Relaxed structures: Pnma Sb2S3(100) on Pa-3 FeS2(100)

2 cells of Sb2S3(100) on 3 of FeS2(100), with [010] along [011]; the film is strained by +1.9% and −0.7% in the plane and −0.3% along its normal. The learned potential PET-MAD placed the film on the substrate, for up to three pairs of terminations. DFT then relaxed up to 6 Å on each side of the interface, with the rest of the substrate held and the rest of the film rigid, and the same atoms of each slab alone.

The interface (54 Fe, 156 S and 32 Sb atoms), relaxed in r2SCAN+rVV10:
242
Lattice="5.3892 5.3892 0 -10.7784 5.3892 0 0 0 60.48" pbc="T T F"
S -0.646 2.061 6.967
S -7.442 4.755 6.97
S -2.053 4.755 6.97
S 3.337 4.755 6.97
S -6.035 7.45 6.967
S -0.646 7.45 6.967
Fe -0.049 0.066 7.687
Fe -2.644 2.758 7.687
Fe 2.745 2.758 7.687
Fe -5.438 5.455 7.687
Fe -0.049 5.455 7.687
Fe -2.644 8.147 7.687
S -4.759 3.357 8.104
S 0.63 3.357 8.104
S -8.715 6.05 8.106
S -3.325 6.05 8.106
S 2.064 6.05 8.106
S -4.759 8.746 8.104
S -0.619 0.629 9.638
S -2.073 3.322 9.639
S 3.316 3.322 9.639
S -6.009 6.018 9.638
S -0.619 6.018 9.638
S -2.073 8.711 9.639
Fe -0.005 2.689 10.25
Fe -5.394 8.078 10.25
Fe -0.005 8.078 10.25
Fe -8.074 5.382 10.251
Fe -2.685 5.382 10.251
Fe 2.704 5.382 10.251
S -3.321 2.064 10.866
S -4.76 4.759 10.866
S 0.629 4.759 10.866
S -8.711 7.453 10.866
S -3.321 7.453 10.866
S -4.76 10.148 10.866
S -0.619 2.075 12.31
S -7.465 4.77 12.31
S -2.076 4.77 12.31
S 3.314 4.77 12.31
S -6.008 7.465 12.31
S -0.619 7.465 12.31
Fe 0 0 12.929
Fe -2.695 2.695 12.929
Fe 2.695 2.695 12.929
Fe -5.389 5.389 12.929
Fe 0 5.389 12.929
Fe -2.695 8.084 12.929
S -4.77 3.314 13.548
S 0.619 3.314 13.548
S -8.703 6.008 13.548
S -3.314 6.008 13.548
S 2.075 6.008 13.548
S -4.77 8.703 13.548
S -0.619 0.619 15.005
S -2.075 3.314 15.005
S 3.314 3.314 15.005
S -6.008 6.008 15.005
S -0.619 6.008 15.005
S -2.075 8.703 15.005
Fe -5.389 2.695 15.624
Fe 0 2.695 15.624
Fe -8.084 5.389 15.624
Fe -2.695 5.389 15.624
Fe 2.695 5.389 15.624
Fe -5.389 8.084 15.624
S -3.314 2.075 16.243
S 2.075 2.075 16.243
S -4.77 4.77 16.243
S 0.619 4.77 16.243
S -3.314 7.465 16.243
S -4.77 10.159 16.243
S -0.619 2.075 17.699
S -7.465 4.77 17.699
S -2.076 4.77 17.699
S 3.314 4.77 17.699
S -6.008 7.465 17.699
S -0.619 7.465 17.699
Fe 0 0 18.318
Fe -2.695 2.695 18.318
Fe 2.695 2.695 18.318
Fe -5.389 5.389 18.318
Fe 0 5.389 18.318
Fe -2.695 8.084 18.318
S -4.77 3.314 18.938
S 0.619 3.314 18.938
S -8.703 6.008 18.938
S -3.314 6.008 18.938
S 2.075 6.008 18.938
S -4.77 8.703 18.938
S -0.619 0.619 20.394
S -2.075 3.314 20.394
S 3.314 3.314 20.394
S -6.008 6.008 20.394
S -0.619 6.008 20.394
S -2.075 8.703 20.394
Fe -5.389 2.695 21.013
Fe 0 2.695 21.013
Fe -8.084 5.389 21.013
Fe -2.695 5.389 21.013
Fe 2.695 5.389 21.013
Fe -5.389 8.084 21.013
S -3.314 2.075 21.632
S 2.075 2.075 21.632
S -4.77 4.77 21.632
S 0.619 4.77 21.632
S -3.314 7.465 21.632
S -4.77 10.159 21.632
S -0.619 2.075 23.089
S -7.465 4.77 23.089
S -2.076 4.77 23.089
S 3.314 4.77 23.089
S -6.008 7.465 23.089
S -0.619 7.465 23.089
Fe 0 0 23.708
Fe -2.695 2.695 23.708
Fe 2.695 2.695 23.708
Fe -5.389 5.389 23.708
Fe 0 5.389 23.708
Fe -2.695 8.084 23.708
S -4.77 3.314 24.327
S 0.619 3.314 24.327
S -8.703 6.008 24.327
S -3.314 6.008 24.327
S 2.075 6.008 24.327
S -4.77 8.703 24.327
S -0.618 0.613 25.78
S -2.066 3.314 25.765
S -6.014 6.015 25.777
S -0.626 6.015 25.766
S -7.46 8.702 25.791
S -2.071 8.707 25.765
Fe -5.384 2.695 26.4
Fe -0.002 2.686 26.39
Fe -8.077 5.384 26.391
Fe -2.695 5.387 26.393
Fe 2.695 5.383 26.408
Fe -5.391 8.083 26.405
S -3.321 2.068 26.998
S -4.76 4.765 27.013
S 0.624 4.759 26.989
S -8.688 7.457 27.039
S -3.315 7.453 27.004
S -4.773 10.155 27.031
S -0.65 2.024 28.488
S -7.441 4.742 28.476
S -2.076 4.743 28.507
S -0.624 7.438 28.521
S 3.332 4.726 28.57
S -5.998 7.441 28.573
Fe -2.743 2.647 28.973
Fe -5.336 5.331 28.997
Fe 0.026 5.34 28.96
Fe -2.716 8.023 28.965
Fe -8.127 8.033 29.12
Fe -5.352 10.732 29.086
S 0.609 3.355 29.576
S 2.008 6.068 29.617
S -4.739 3.359 29.705
S -8.67 5.974 29.683
S -3.308 6.044 29.701
S -4.685 8.712 29.669
S -0.151 0.25 31.462
S -7.906 8.246 31.576
Sb 0.306 2.631 32.306
Sb 2.893 5.299 32.356
S -7.236 4.622 32.589
S -4.556 7.304 32.664
S -2.538 2.691 33.608
S 0.104 5.402 33.644
Sb -6.485 6.541 34.034
Sb -3.754 9.245 34.027
Sb -5.216 2.667 34.422
Sb -2.543 5.36 34.442
S 0.874 1.96 34.685
S 3.556 4.674 34.718
S -2.294 7.818 35.541
S -5.002 5.1 35.558
Sb -1.615 1.752 35.744
Sb 1.006 4.507 35.805
S -1.635 4.468 36.531
S 1.076 7.147 36.51
S -7.031 7.175 37.528
S -4.337 9.869 37.528
Sb -7.122 4.594 38.177
Sb -4.428 7.289 38.177
S 0.395 2.437 38.441
S 3.09 5.131 38.441
S -4.531 4.676 39.281
S -1.836 7.371 39.281
Sb -0.042 0.177 39.521
Sb 2.653 2.872 39.521
Sb -1.525 4.385 40.204
Sb 1.17 7.079 40.204
S -7.822 5.272 40.439
S -5.128 7.966 40.439
S -1.972 2.141 41.298
S 0.722 4.836 41.298
Sb -5.228 5.341 41.55
Sb -2.533 8.036 41.55
S -5.315 2.765 42.204
S -2.62 5.46 42.204
S 0.071 0.081 43.239
S 2.766 2.775 43.239
Sb 0.155 2.653 43.895
Sb 2.85 5.348 43.895
S -7.359 4.819 44.143
S -4.665 7.514 44.143
S -2.442 2.582 44.992
S 0.253 5.277 44.992
Sb -6.918 7.073 45.227
Sb -4.223 9.768 45.227
Sb -5.439 2.873 45.904
Sb -2.744 5.568 45.904
S 0.863 1.972 46.155
S 3.558 4.666 46.155
S -4.993 5.12 46.989
S -2.298 7.815 46.989
Sb -1.742 1.894 47.248
Sb 0.953 4.589 47.248
S -1.646 4.484 47.895
S 1.049 7.179 47.895
S -7.09 7.223 48.899
S -4.396 9.917 48.899
Sb -7.17 4.602 49.569
Sb -4.475 7.297 49.569
S 0.347 2.483 49.92
S 3.042 5.177 49.92
S -4.589 4.728 50.646
S -1.894 7.422 50.646
Sb -0.031 0.163 50.929
Sb 2.664 2.858 50.929
Sb -1.424 4.257 51.707
Sb 1.271 6.951 51.707
S -7.885 5.325 51.81
S -5.19 8.019 51.81
S -1.97 2.107 52.881
S 0.725 4.801 52.881
Sb -5.216 5.341 52.919
Sb -2.522 8.036 52.919
S -5.372 2.808 53.596
S -2.677 5.502 53.596

The strained slab of Pnma Sb2S3(100) alone (48 S and 32 Sb atoms), relaxed in r2SCAN+rVV10:
80
Lattice="5.3892 5.3892 0 -10.7784 5.3892 0 0 0 35.84" pbc="T T F"
S -10.702 5.447 7.034
S -8.007 8.142 7.033
Sb 0.225 2.602 7.715
Sb 2.919 5.296 7.714
S -7.309 4.748 7.767
S -4.615 7.442 7.768
S -2.437 2.57 8.819
S 0.258 5.265 8.82
Sb -6.783 6.916 8.927
Sb -4.088 9.611 8.927
Sb -5.4 2.843 9.704
Sb -2.706 5.536 9.704
S 0.847 1.98 9.983
S 3.541 4.676 9.982
S -5.002 5.138 10.731
S -2.307 7.831 10.732
Sb -1.74 1.868 11.066
Sb 0.956 4.561 11.066
S -1.668 4.495 11.721
S 1.027 7.189 11.72
S -7 7.14 12.731
S -4.305 9.834 12.731
Sb -7.091 4.559 13.38
Sb -4.396 7.254 13.38
S 0.427 2.402 13.643
S 3.122 5.096 13.643
S -4.499 4.641 14.484
S -1.804 7.336 14.484
Sb -0.01 0.142 14.723
Sb 2.684 2.837 14.723
Sb -1.493 4.35 15.406
Sb 1.202 7.044 15.406
S -7.79 5.237 15.642
S -5.096 7.932 15.642
S -1.941 2.106 16.5
S 0.754 4.801 16.5
Sb -5.196 5.306 16.752
Sb -2.502 8.001 16.752
S -5.283 2.73 17.406
S -2.589 5.425 17.406
S -10.676 5.435 18.441
S -7.981 8.13 18.441
Sb 0.187 2.618 19.097
Sb 2.882 5.313 19.097
S -7.328 4.784 19.346
S -4.633 7.479 19.346
S -2.41 2.547 20.195
S 0.285 5.242 20.195
Sb -6.886 7.038 20.429
Sb -4.192 9.733 20.429
Sb -5.407 2.838 21.107
Sb -2.712 5.533 21.107
S 0.895 1.937 21.358
S 3.589 4.632 21.358
S -4.961 5.085 22.192
S -2.267 7.78 22.192
Sb -1.71 1.859 22.451
Sb 0.984 4.554 22.451
S -1.614 4.449 23.098
S 1.08 7.144 23.098
S -7.059 7.188 24.102
S -4.364 9.882 24.102
Sb -7.138 4.567 24.772
Sb -4.444 7.262 24.772
S 0.379 2.448 25.123
S 3.073 5.142 25.123
S -4.558 4.693 25.849
S -1.863 7.387 25.849
Sb 0.001 0.128 26.131
Sb 2.695 2.823 26.131
Sb -1.392 4.222 26.91
Sb 1.302 6.916 26.91
S -7.853 5.29 27.012
S -5.159 7.984 27.012
S -1.938 2.072 28.084
S 0.757 4.766 28.084
Sb -5.185 5.307 28.122
Sb -2.49 8.001 28.122
S -5.34 2.773 28.799
S -2.646 5.468 28.799
